Relaxed surfaces of Pt5Se4 (P21/c)

Miller indices refer to the conventional cell with roughly a = 6.6 Å, b = 4.6 Å, c = 11.1 Å, beta = 101.6°. A slab's termination, or an adsorbate's site, needn't be the most stable one. Unless it was free, the lattice is the bulk crystal's, which may come from another functional.

A (10-2) slab (20 Pt and 16 Se atoms), relaxed in RPBE:
36
Lattice="4.7245 0 0 0 15.7484 0 0 0 22.4014" pbc="T T F"
Se 3.146 5.754 7.163
Se 3.941 13.629 7.163
Pt 1.728 7.768 7.458
Pt 0.634 15.642 7.458
Se 2.408 1.615 7.616
Se 4.678 9.489 7.616
Pt 1.71 4.075 8.336
Pt 0.652 11.949 8.336
Pt 0.145 6.219 8.918
Pt 2.217 14.094 8.918
Pt 3.774 0.519 9.462
Pt 3.313 8.393 9.462
Se 0.173 2.893 9.878
Se 2.189 10.767 9.878
Pt 3.243 4.668 10.441
Pt 3.843 12.542 10.441
Se 1.868 6.711 10.641
Se 0.495 14.585 10.641
Se 2.857 1.048 11.76
Se 4.23 8.922 11.76
Pt 1.481 3.09 11.96
Pt 0.881 10.964 11.96
Se 4.551 4.865 12.524
Se 2.536 12.739 12.524
Pt 0.95 7.239 12.94
Pt 1.412 15.113 12.94
Pt 4.579 1.539 13.484
Pt 2.507 9.413 13.484
Pt 3.014 3.683 14.066
Pt 4.073 11.557 14.066
Se 2.316 6.144 14.785
Se 0.046 14.018 14.785
Pt 4.09 7.864 14.943
Pt 2.996 15.739 14.943
Se 1.579 2.004 15.238
Se 0.784 9.878 15.238

A (10-2) slab with S added as an adsorbate (40 Pt, 1 S and 32 Se atoms), relaxed in RPBE with the first 36 atoms held:
73
Lattice="9.4491 0 0 0 15.7484 0 0 0 22.4014" pbc="T T F"
Se 3.146 5.754 5.913
Se 7.87 5.754 5.913
Se 3.941 13.629 5.913
Se 8.665 13.629 5.913
Pt 1.728 7.768 6.208
Pt 6.453 7.768 6.208
Pt 0.634 15.642 6.208
Pt 5.359 15.642 6.208
Se 2.408 1.615 6.366
Se 7.133 1.615 6.366
Se 4.678 9.489 6.366
Se 9.403 9.489 6.366
Pt 1.71 4.075 7.086
Pt 6.435 4.075 7.086
Pt 0.652 11.949 7.086
Pt 5.376 11.949 7.086
Pt 0.145 6.219 7.668
Pt 4.87 6.219 7.668
Pt 2.217 14.094 7.668
Pt 6.942 14.094 7.668
Pt 3.774 0.519 8.212
Pt 8.499 0.519 8.212
Pt 3.313 8.393 8.212
Pt 8.037 8.393 8.212
Se 0.173 2.893 8.628
Se 4.898 2.893 8.628
Se 2.189 10.767 8.628
Se 6.913 10.767 8.628
Pt 3.243 4.668 9.191
Pt 7.968 4.668 9.191
Pt 3.843 12.542 9.191
Pt 8.568 12.542 9.191
Se 1.868 6.711 9.391
Se 6.592 6.711 9.391
Se 0.495 14.585 9.391
Se 5.219 14.585 9.391
Se 2.856 1.044 10.508
Se 7.58 1.039 10.504
Se 4.241 8.921 10.533
Se 8.963 8.934 10.511
Pt 1.487 3.079 10.709
Pt 6.208 3.08 10.71
Pt 0.885 10.975 10.705
Pt 5.61 10.973 10.712
Se 4.545 4.856 11.284
Se 9.282 4.853 11.272
Se 2.536 12.744 11.267
Se 7.26 12.747 11.274
Pt 0.965 7.263 11.7
Pt 5.695 7.261 11.694
Pt 1.422 15.105 11.689
Pt 6.133 15.115 11.688
Pt 4.578 1.533 12.232
Pt 9.314 1.505 12.222
Pt 7.254 9.446 12.241
Pt 2.545 9.406 12.279
Pt 7.765 3.613 12.811
Pt 3.01 3.672 12.819
Pt 4.078 11.563 12.818
Pt 8.813 11.586 12.812
Se 7.146 6.145 13.462
Se 2.263 6.157 13.545
Se 0.068 14.01 13.546
Se 4.782 14.015 13.542
Pt 8.861 7.941 13.742
Pt 3.002 15.731 13.696
Pt 7.726 15.712 13.69
Pt 4.119 7.859 13.751
Se 1.577 1.987 13.991
Se 6.306 1.967 13.993
Se 0.829 9.939 14.01
Se 5.535 9.939 13.989
S 5.557 6.579 15.041
